Relaxed structures from a DFT study of these cases:
- N in place of one Si atom in the top plane of the Si-terminated NbSi2(10-12) surface
- N in place of one Si atom 0.4 Å below the Si-terminated NbSi2(10-12) surface
- N in place of one Si atom 1.9 Å below the Si-terminated NbSi2(10-12) surface
- N in place of one Si atom 4.1 Å below the Si-terminated NbSi2(10-12) surface

They can include metastable forms, forms that only their symmetry keeps from distorting, and reference structures, such as a clean host or a free molecule. Many lattices were held, and may come from another functional. Learned potentials proposed many of the starting structures, and made any amorphous part.

A slab (1 N, 24 Nb and 51 Si atoms), relaxed in rev-vdW-DF2 with the first 24 atoms held:
76
Lattice="9.6135 0 0 0 10.6258 0 0 0 23.9" pbc="T T F"
Si 1.15 6.619 5.537
Si 5.957 6.619 5.537
Si 3.553 10.208 5.5
Si 8.36 10.208 5.5
Si 2.403 2.51 5.987
Si 7.21 2.51 5.987
Si 3.657 5.579 6.362
Si 8.464 5.579 6.362
Nb 1.202 9.098 6.381
Nb 6.008 9.098 6.381
Nb 0 1.47 6.812
Nb 4.807 1.47 6.812
Nb 1.202 4.468 7.243
Nb 6.008 4.468 7.243
Si 3.657 7.987 7.262
Si 8.464 7.987 7.262
Si 2.403 0.43 7.637
Si 7.21 0.43 7.637
Si 3.553 3.358 8.124
Si 8.36 3.358 8.124
Si 1.15 6.947 8.087
Si 5.957 6.947 8.087
Si 0 9.874 8.573
Si 4.807 9.874 8.573
Si 1.254 2.305 8.923
Si 6.064 2.304 8.925
Nb 3.596 5.835 8.977
Nb 8.408 5.838 8.982
Nb 2.391 8.823 9.42
Nb 7.196 8.825 9.413
Nb 3.602 1.2 9.84
Nb 8.412 1.199 9.834
Si 1.249 4.724 9.821
Si 6.055 4.716 9.82
Si 4.791 7.807 10.227
Si 0.004 7.804 10.252
Si 1.141 0.079 10.713
Si 5.935 0.096 10.706
Si 3.568 3.687 10.667
Si 8.364 3.688 10.691
Si 7.168 6.625 11.132
Si 2.376 6.644 11.153
Nb 1.201 2.58 11.538
Nb 6.018 2.591 11.539
Si 3.645 9.69 11.575
Si 8.45 9.69 11.558
Nb 0.001 5.601 11.95
Nb 4.81 5.595 11.964
Si 3.676 1.489 12.444
Nb 5.989 8.569 12.428
Si 8.442 1.501 12.459
Nb 1.133 8.555 12.541
Si 2.426 4.524 12.766
Si 7.216 4.567 12.796
Si 1.141 0.462 13.23
Si 5.999 0.429 13.27
Si 3.518 7.466 13.312
Si 8.248 7.458 13.262
Si 4.769 3.333 13.74
Si 0.04 3.369 13.732
Nb 8.37 9.962 14.119
Si 1.34 6.349 14.168
Si 6.01 6.473 14.201
Nb 3.584 9.959 14.155
Nb 2.39 2.326 14.501
Nb 7.218 2.465 14.663
Nb 3.625 5.304 14.907
Nb 8.38 5.188 15.028
Si 6.014 9.188 15.093
Si 1.236 9.55 15.236
Si 4.965 1.2 15.358
Si 0.093 1.255 15.354
Si 9.346 7.765 15.424
Si 1.282 4.4 15.698
Si 4.153 7.72 15.667
N 7.42 3.859 15.975

A slab (1 N, 24 Nb and 51 Si atoms), relaxed in rev-vdW-DF2 with the first 24 atoms held:
76
Lattice="9.6135 0 0 0 10.6258 0 0 0 23.9" pbc="T T F"
Si 1.15 6.619 5.537
Si 5.957 6.619 5.537
Si 3.553 10.208 5.5
Si 8.36 10.208 5.5
Si 2.403 2.51 5.987
Si 7.21 2.51 5.987
Si 3.657 5.579 6.362
Si 8.464 5.579 6.362
Nb 1.202 9.098 6.381
Nb 6.008 9.098 6.381
Nb 0 1.47 6.812
Nb 4.807 1.47 6.812
Nb 1.202 4.468 7.243
Nb 6.008 4.468 7.243
Si 3.657 7.987 7.262
Si 8.464 7.987 7.262
Si 2.403 0.43 7.637
Si 7.21 0.43 7.637
Si 3.553 3.358 8.124
Si 8.36 3.358 8.124
Si 1.15 6.947 8.087
Si 5.957 6.947 8.087
Si 0 9.874 8.573
Si 4.807 9.874 8.573
Si 1.251 2.3 8.933
Si 6.06 2.306 8.925
Nb 3.592 5.837 8.977
Nb 8.397 5.833 8.971
Nb 2.387 8.824 9.418
Nb 7.201 8.824 9.409
Nb 3.602 1.2 9.829
Si 1.247 4.706 9.827
Si 6.05 4.72 9.824
Nb 8.407 1.198 9.851
Si 4.802 7.803 10.219
Si 9.6 7.798 10.211
Si 5.954 0.096 10.714
Si 3.553 3.694 10.688
Si 8.353 3.696 10.689
Si 1.136 0.094 10.755
Si 2.376 6.617 11.148
Si 7.192 6.614 11.152
Nb 6.004 2.586 11.532
Nb 1.203 2.589 11.558
Si 3.653 9.691 11.55
Si 8.442 9.669 11.591
Nb 0.007 5.589 11.983
Nb 4.815 5.607 11.965
Si 3.652 1.475 12.426
Si 8.444 1.484 12.434
Nb 1.193 8.565 12.392
Nb 5.999 8.581 12.41
Si 2.397 4.567 12.793
Si 7.199 4.574 12.789
Si 3.558 7.474 13.241
Si 5.917 0.421 13.269
Si 8.358 7.468 13.278
Si 1.18 0.368 13.429
Si 0.007 3.383 13.746
Si 4.785 3.355 13.76
Nb 3.578 9.928 14.134
Si 1.18 6.473 14.306
Si 6.003 6.452 14.283
Nb 8.368 10.047 14.291
Nb 2.441 2.378 14.478
Nb 7.226 2.263 14.593
Nb 3.613 5.314 14.934
Nb 8.407 5.302 14.94
Si 5.979 8.846 15.031
Si 1.242 8.945 15.037
Si 4.764 1.372 15.282
N 8.205 0.901 15.507
Si 1.194 4.41 15.685
Si 5.95 4.389 15.705
Si 3.775 7.74 15.663
Si 8.746 7.752 15.689

A slab (1 N, 24 Nb and 51 Si atoms), relaxed in rev-vdW-DF2 with the first 24 atoms held:
76
Lattice="9.6135 0 0 0 10.6258 0 0 0 23.9" pbc="T T F"
Si 1.15 6.619 5.537
Si 5.957 6.619 5.537
Si 3.553 10.208 5.5
Si 8.36 10.208 5.5
Si 2.403 2.51 5.987
Si 7.21 2.51 5.987
Si 3.657 5.579 6.362
Si 8.464 5.579 6.362
Nb 1.202 9.098 6.381
Nb 6.008 9.098 6.381
Nb 0 1.47 6.812
Nb 4.807 1.47 6.812
Nb 1.202 4.468 7.243
Nb 6.008 4.468 7.243
Si 3.657 7.987 7.262
Si 8.464 7.987 7.262
Si 2.403 0.43 7.637
Si 7.21 0.43 7.637
Si 3.553 3.358 8.124
Si 8.36 3.358 8.124
Si 1.15 6.947 8.087
Si 5.957 6.947 8.087
Si 0 9.874 8.573
Si 4.807 9.874 8.573
Si 1.251 2.303 8.922
Si 6.05 2.3 8.959
Nb 3.598 5.83 8.972
Nb 8.407 5.83 8.97
Nb 2.391 8.827 9.414
Nb 7.197 8.83 9.415
Nb 3.601 1.199 9.827
Nb 8.398 1.201 9.834
Si 1.249 4.71 9.821
Si 6.055 4.709 9.827
Si 4.794 7.798 10.213
Si 9.605 7.803 10.214
Si 1.124 0.086 10.719
Si 5.94 0.114 10.743
Si 3.591 3.684 10.717
Si 8.341 3.695 10.697
Si 7.208 6.622 11.142
Si 2.388 6.603 11.153
Nb 1.188 2.582 11.535
Nb 6.001 2.579 11.61
Si 3.655 9.69 11.566
Si 8.462 9.695 11.558
Nb 4.814 5.651 11.942
Nb 0.012 5.603 11.961
Si 3.54 1.472 12.369
Si 8.453 1.488 12.43
Nb 1.196 8.559 12.421
Nb 6.006 8.571 12.388
Si 2.478 4.503 12.8
Si 7.164 4.589 12.803
Si 3.561 7.476 13.25
Si 8.36 7.479 13.243
Si 1.117 0.362 13.324
Si 6.031 0.365 13.469
Si 9.577 3.386 13.723
Nb 3.591 9.941 14.133
Nb 8.362 9.947 14.143
Si 1.276 6.451 14.25
Si 6.036 6.483 14.209
Si 4.686 2.134 14.429
Nb 2.237 2.319 14.435
Nb 7.213 2.505 14.505
Nb 3.778 5.146 14.933
Nb 8.509 5.38 14.911
Si 6.028 8.919 15.04
Si 1.281 9.015 15.069
Si 9.553 1.388 15.276
N 5.379 3.454 15.349
Si 3.912 7.645 15.643
Si 8.813 7.808 15.64
Si 1.221 4.411 15.658
Si 6.245 4.804 16.055

A slab (1 N, 24 Nb and 51 Si atoms), relaxed in rev-vdW-DF2 with the first 24 atoms held:
76
Lattice="9.6135 0 0 0 10.6258 0 0 0 23.9" pbc="T T F"
Si 1.15 6.619 5.537
Si 5.957 6.619 5.537
Si 3.553 10.208 5.5
Si 8.36 10.208 5.5
Si 2.403 2.51 5.987
Si 7.21 2.51 5.987
Si 3.657 5.579 6.362
Si 8.464 5.579 6.362
Nb 1.202 9.098 6.381
Nb 6.008 9.098 6.381
Nb 0 1.47 6.812
Nb 4.807 1.47 6.812
Nb 1.202 4.468 7.243
Nb 6.008 4.468 7.243
Si 3.657 7.987 7.262
Si 8.464 7.987 7.262
Si 2.403 0.43 7.637
Si 7.21 0.43 7.637
Si 3.553 3.358 8.124
Si 8.36 3.358 8.124
Si 1.15 6.947 8.087
Si 5.957 6.947 8.087
Si 0 9.874 8.573
Si 4.807 9.874 8.573
Si 1.251 2.301 8.927
Si 6.052 2.299 8.937
Nb 3.595 5.831 8.974
Nb 8.407 5.833 8.975
Nb 2.39 8.831 9.411
Nb 7.198 8.825 9.417
Nb 3.596 1.192 9.825
Nb 8.403 1.199 9.835
Si 1.242 4.709 9.826
Si 6.054 4.713 9.823
Si 4.787 7.807 10.213
Si 9.602 7.804 10.22
Si 1.132 0.088 10.73
Si 5.941 0.094 10.725
Si 3.61 3.664 10.721
Si 8.351 3.691 10.701
Si 2.368 6.616 11.146
Si 7.191 6.609 11.158
Nb 1.198 2.576 11.538
Nb 6.031 2.551 11.534
Si 3.641 9.719 11.578
Si 8.458 9.694 11.57
Nb 4.795 5.656 11.935
Nb 9.609 5.594 11.977
Si 3.68 1.51 12.423
Si 8.484 1.469 12.437
Nb 1.173 8.567 12.421
Nb 5.975 8.572 12.411
Si 2.442 4.534 12.741
Si 7.095 4.514 12.821
Si 3.527 7.492 13.233
Si 8.332 7.455 13.254
Si 1.23 0.404 13.364
Si 5.986 0.433 13.353
Si 0.018 3.346 13.761
Nb 3.597 9.941 14.172
Nb 8.389 9.915 14.158
Si 5.949 6.442 14.282
Si 1.196 6.464 14.284
Nb 7.247 2.348 14.512
Nb 2.5 2.444 14.521
Nb 3.598 5.174 14.919
Nb 8.386 5.274 14.931
Si 6.011 8.887 15.048
N 4.533 3.23 15.051
Si 1.202 8.905 15.052
Si 0.044 1.369 15.273
Si 4.924 1.416 15.369
Si 3.852 7.685 15.647
Si 5.917 4.343 15.716
Si 1.125 4.415 15.693
Si 8.611 7.723 15.665

A slab (1 N, 24 Nb and 51 Si atoms), relaxed in rev-vdW-DF2 with the first 24 atoms held:
76
Lattice="9.6135 0 0 0 10.6258 0 0 0 23.9" pbc="T T F"
Si 1.15 6.619 5.537
Si 5.957 6.619 5.537
Si 3.553 10.208 5.5
Si 8.36 10.208 5.5
Si 2.403 2.51 5.987
Si 7.21 2.51 5.987
Si 3.657 5.579 6.362
Si 8.464 5.579 6.362
Nb 1.202 9.098 6.381
Nb 6.008 9.098 6.381
Nb 0 1.47 6.812
Nb 4.807 1.47 6.812
Nb 1.202 4.468 7.243
Nb 6.008 4.468 7.243
Si 3.657 7.987 7.262
Si 8.464 7.987 7.262
Si 2.403 0.43 7.637
Si 7.21 0.43 7.637
Si 3.553 3.358 8.124
Si 8.36 3.358 8.124
Si 1.15 6.947 8.087
Si 5.957 6.947 8.087
Si 0 9.874 8.573
Si 4.807 9.874 8.573
Si 1.246 2.297 8.93
Si 6.062 2.299 8.93
Nb 8.398 5.812 8.947
Nb 3.596 5.836 8.974
Nb 2.399 8.833 9.409
Nb 7.191 8.815 9.37
Nb 3.596 1.189 9.84
Nb 8.399 1.231 9.817
Si 1.245 4.709 9.813
Si 6.037 4.71 9.822
Si 9.597 7.788 10.146
Si 4.792 7.822 10.225
Si 1.098 0.093 10.711
Si 6.044 0.098 10.724
Si 3.542 3.699 10.687
Si 8.345 3.685 10.695
Si 7.165 6.59 11.082
Si 2.355 6.652 11.147
Nb 1.208 2.596 11.539
Nb 5.991 2.605 11.55
Si 3.659 9.694 11.558
Nb 9.61 5.587 11.94
Nb 4.784 5.624 11.962
Si 3.659 1.48 12.427
Si 8.431 1.477 12.435
Nb 1.012 8.573 12.385
Nb 6.097 8.59 12.383
N 8.394 8.94 12.512
Si 2.383 4.57 12.777
Si 7.168 4.556 12.797
Si 8.233 7.276 13.255
Si 3.484 7.485 13.258
Si 1.162 0.395 13.381
Si 5.965 0.431 13.351
Si 9.576 3.368 13.726
Si 4.778 3.359 13.782
Nb 3.567 9.941 14.135
Nb 8.372 9.953 14.185
Si 1.17 6.498 14.287
Si 5.942 6.521 14.304
Nb 2.379 2.373 14.476
Nb 7.184 2.402 14.531
Nb 3.574 5.335 14.929
Nb 8.391 5.315 14.952
Si 1.194 8.963 15.026
Si 5.978 8.988 15.029
Si 4.834 1.362 15.314
Si 0.025 1.461 15.319
Si 1.153 4.398 15.649
Si 5.944 4.431 15.681
Si 3.857 7.769 15.668
Si 8.695 7.762 15.69

A slab (1 N, 24 Nb and 51 Si atoms), relaxed in rev-vdW-DF2 with the first 24 atoms held:
76
Lattice="9.6135 0 0 0 10.6258 0 0 0 23.9" pbc="T T F"
Si 1.15 6.619 5.537
Si 5.957 6.619 5.537
Si 3.553 10.208 5.5
Si 8.36 10.208 5.5
Si 2.403 2.51 5.987
Si 7.21 2.51 5.987
Si 3.657 5.579 6.362
Si 8.464 5.579 6.362
Nb 1.202 9.098 6.381
Nb 6.008 9.098 6.381
Nb 0 1.47 6.812
Nb 4.807 1.47 6.812
Nb 1.202 4.468 7.243
Nb 6.008 4.468 7.243
Si 3.657 7.987 7.262
Si 8.464 7.987 7.262
Si 2.403 0.43 7.637
Si 7.21 0.43 7.637
Si 3.553 3.358 8.124
Si 8.36 3.358 8.124
Si 1.15 6.947 8.087
Si 5.957 6.947 8.087
Si 0 9.874 8.573
Si 4.807 9.874 8.573
Si 1.242 2.31 8.923
Si 6.059 2.302 8.93
Nb 3.599 5.836 8.96
Nb 8.391 5.828 8.958
Nb 2.406 8.834 9.404
Nb 7.224 8.841 9.468
Nb 3.574 1.214 9.819
Si 1.255 4.724 9.802
Si 6.028 4.721 9.815
Nb 8.351 1.133 9.938
Si 0.009 7.79 10.214
Si 4.788 7.802 10.2
Si 8.332 3.698 10.643
Si 1.161 0.122 10.674
Si 3.536 3.711 10.682
Si 5.93 0.159 10.791
Si 2.379 6.62 11.123
Si 7.175 6.591 11.124
N 7.643 9.882 11.32
Nb 1.191 2.632 11.523
Nb 5.977 2.63 11.561
Si 3.642 9.715 11.559
Nb 0.006 5.583 11.922
Nb 4.795 5.621 11.958
Nb 6.026 8.63 12.314
Si 3.632 1.518 12.413
Nb 1.201 8.55 12.411
Si 8.461 1.745 12.463
Si 2.38 4.58 12.802
Si 7.183 4.583 12.794
Si 8.383 7.45 13.147
Si 1.174 0.409 13.155
Si 3.475 7.488 13.27
Si 5.841 0.486 13.408
Nb 8.304 9.959 13.612
Si 4.765 3.371 13.806
Si 9.608 3.433 13.8
Si 1.172 6.504 14.214
Si 5.957 6.506 14.231
Nb 3.538 9.968 14.154
Nb 2.339 2.346 14.468
Nb 7.176 2.378 14.535
Nb 3.594 5.355 14.942
Nb 8.384 5.396 14.9
Si 6.127 8.942 14.924
Si 1.02 9.255 15.042
Si 9.597 1.177 15.142
Si 4.77 1.424 15.383
Si 8.69 7.915 15.537
Si 3.941 7.789 15.642
Si 1.162 4.476 15.686
Si 5.972 4.454 15.689
